Relaxed point defects in Fe3Ni (P4/mmm)

Each is one defect in a periodic cell, named by the atoms that it adds and removes. Nearby atoms may have rearranged, and its site needn't be the most stable one. Unless it was free, the lattice is the bulk crystal's, which may come from another functional.

One Fe vacancy (Fe47Ni16, net moment 147 μB), relaxed in r2SCAN:
63
Lattice="5.7087 5.7087 -5.6926 5.7087 -5.7087 -5.6926 -5.7087 -5.7087 -5.6926" pbc="T T T"
Fe 4.329 -4.329 -15.595
Fe 2.865 -2.865 -14.233
Fe 4.33 -4.33 -12.872
Ni 0.001 -8.584 -11.373
Ni 2.875 -5.709 -11.401
Ni 2.854 -2.854 -11.387
Ni 5.709 -2.875 -11.401
Ni 0 -2.834 -11.373
Ni 2.834 0 -11.373
Ni 8.584 -0.001 -11.373
Fe 1.432 -7.135 -9.965
Fe 1.432 -4.283 -9.965
Fe 4.278 -4.278 -9.961
Fe 4.283 -1.432 -9.965
Fe 7.135 -1.432 -9.965
Fe -1.379 -1.38 -9.903
Fe 1.38 -1.38 -9.903
Fe 1.38 1.379 -9.903
Fe 0 -8.546 -8.541
Fe 0 -5.709 -8.541
Fe 2.856 -5.709 -8.541
Fe 0 -2.872 -8.541
Fe 5.709 -2.856 -8.541
Fe -2.844 -2.845 -8.541
Fe 2.845 -2.845 -8.541
Fe 2.872 0 -8.541
Fe 5.709 0 -8.541
Fe 8.546 0 -8.541
Fe 2.845 2.844 -8.541
Fe -1.379 -1.38 -7.179
Fe 1.38 -1.38 -7.179
Fe 1.38 1.379 -7.179
Fe -1.431 -7.135 -7.117
Fe 1.432 -7.135 -7.117
Fe -1.431 -4.283 -7.117
Fe 1.432 -4.283 -7.117
Fe 4.279 -4.279 -7.121
Fe 4.283 -1.432 -7.117
Fe 7.135 -1.432 -7.117
Fe 4.283 1.431 -7.117
Fe 7.135 1.432 -7.117
Ni 0 -5.709 -5.695
Ni -2.854 -2.854 -5.694
Ni 2.855 -2.855 -5.695
Ni 0.001 -2.834 -5.709
Ni 0 0 -5.668
Ni 2.834 -0.001 -5.709
Ni 5.709 0 -5.695
Ni 2.854 2.854 -5.694
Fe -1.425 -4.277 -4.273
Fe 1.426 -4.277 -4.272
Fe -1.43 -1.431 -4.268
Fe 1.431 -1.431 -4.268
Fe 4.278 -1.426 -4.272
Fe 1.431 1.43 -4.268
Fe 4.277 1.425 -4.273
Fe 0 -2.853 -2.848
Fe 0 0 -2.848
Fe 2.853 0 -2.848
Fe -1.43 -1.431 -1.429
Fe 1.431 -1.431 -1.429
Fe 1.431 1.43 -1.429
Ni 0 0 -0.028

One Ni vacancy (Fe48Ni15, net moment 148.9 μB), relaxed in r2SCAN:
63
Lattice="5.7087 5.7087 -5.6926 5.7087 -5.7087 -5.6926 -5.7087 -5.7087 -5.6926" pbc="T T T"
Fe 4.342 -4.342 -15.689
Fe 2.867 -5.709 -14.239
Fe 5.709 -2.867 -14.239
Fe 4.269 -4.269 -12.803
Ni 2.85 -5.709 -11.385
Ni 5.709 -2.85 -11.385
Ni 2.814 -2.814 -11.385
Fe 4.269 -4.269 -9.968
Fe -1.367 -1.367 -9.997
Fe 1.367 -1.367 -9.997
Fe 1.367 1.367 -9.997
Fe -1.434 -7.137 -9.95
Fe 1.434 -7.137 -9.95
Fe -1.434 -4.28 -9.95
Fe 1.434 -4.28 -9.95
Fe 4.28 -1.434 -9.95
Fe 7.137 -1.434 -9.95
Fe 4.28 1.434 -9.95
Fe 7.137 1.434 -9.95
Fe 0 -5.709 -8.539
Fe 2.867 -5.709 -8.532
Fe 2.854 -2.854 -8.539
Fe 5.709 -2.867 -8.532
Fe 0 -2.842 -8.546
Fe 0 0 -8.492
Fe 2.842 0 -8.546
Fe 5.709 0 -8.539
Fe -1.429 -7.142 -7.128
Fe 1.429 -7.142 -7.128
Fe -1.429 -4.275 -7.128
Fe 1.429 -4.275 -7.128
Fe 4.342 -4.342 -7.081
Fe -1.44 -1.44 -7.11
Fe 1.44 -1.44 -7.11
Fe 4.275 -1.429 -7.128
Fe 7.142 -1.429 -7.128
Fe 1.44 1.44 -7.11
Fe 4.275 1.429 -7.128
Fe 7.142 1.429 -7.128
Ni -2.808 -5.709 -5.693
Ni 0 -5.709 -5.693
Ni 2.808 -5.709 -5.693
Ni -2.894 -2.894 -5.693
Ni 0 -2.859 -5.693
Ni 2.894 -2.894 -5.693
Ni 5.709 -2.808 -5.693
Ni 0 0 -5.693
Ni 2.859 0 -5.693
Ni 5.709 0 -5.693
Ni 5.709 2.808 -5.693
Ni 2.894 2.894 -5.693
Fe -1.44 -1.44 -4.275
Fe 1.44 -1.44 -4.275
Fe 1.44 1.44 -4.275
Fe 0 0 -2.893
Fe -2.854 -2.854 -2.846
Fe 2.854 -2.854 -2.846
Fe 0 -2.842 -2.839
Fe 2.842 0 -2.839
Fe 2.854 2.854 -2.846
Fe -1.367 -1.367 -1.389
Fe 1.367 -1.367 -1.389
Fe 1.367 1.367 -1.389
